Relaxed crystal structures

LaNiZn11 (C2/m), relaxed in r2SCAN:
{"group": "C2/m", "cell": {"a": 4.979, "b": 12.622, "c": 6.791, "beta": 111.05}, "sites": [["La", "2a", 0, 0, 0], ["Ni", "2d", 0, 0.5, 0.5], ["Zn", "2c", 0, 0, 0.5], ["Zn", "4e", 0.25, 0.25, 0], ["Zn", "8j", 0.1091, 0.3889, 0.2319], ["Zn", "8j", 0.1942, 0.1743, 0.3613]]}

LaNi4Zn8 (I4/mmm), relaxed in r2SCAN:
{"group": "I4/mmm", "cell": {"a": 8.615, "c": 4.99}, "sites": [["La", "2a", 0, 0, 0], ["Ni", "8f", 0.25, 0.25, 0.25], ["Zn", "8i", 0.347, 0, 0], ["Zn", "8j", 0.2683, 0.5, 0]]}

YNi4Zn8 (I4/mmm), relaxed in r2SCAN:
{"group": "I4/mmm", "cell": {"a": 8.459, "c": 4.983}, "sites": [["Y", "2a", 0, 0, 0], ["Ni", "8f", 0.25, 0.25, 0.25], ["Zn", "8i", 0.3434, 0, 0], ["Zn", "8j", 0.2758, 0.5, 0]]}

La5Ni6 (Cmmm), relaxed in r2SCAN:
{"group": "Cmmm", "cell": {"a": 4.201, "b": 28.977, "c": 3.935}, "sites": [["La", "2a", 0, 0, 0], ["La", "4i", 0, 0.3894, 0], ["La", "4j", 0, 0.199, 0.5], ["Ni", "4i", 0, 0.277, 0], ["Ni", "4j", 0, 0.0856, 0.5], ["Ni", "4j", 0, 0.4594, 0.5]]}

Ni13Zn3 (Im-3m), relaxed in r2SCAN:
{"group": "Im-3m", "cell": {"a": 7.038}, "sites": [["Ni", "2a", 0, 0, 0], ["Zn", "6b", 0, 0.5, 0.5], ["Ni", "24h", 0, 0.2478, 0.2478]]}

LaNi2Zn5 (Immm), relaxed in r2SCAN:
{"group": "Immm", "cell": {"a": 3.895, "b": 7.152, "c": 9.329}, "sites": [["La", "2a", 0, 0, 0], ["Ni", "4j", 0.5, 0, 0.2455], ["Zn", "2d", 0.5, 0, 0.5], ["Zn", "8l", 0, 0.1815, 0.3427]]}
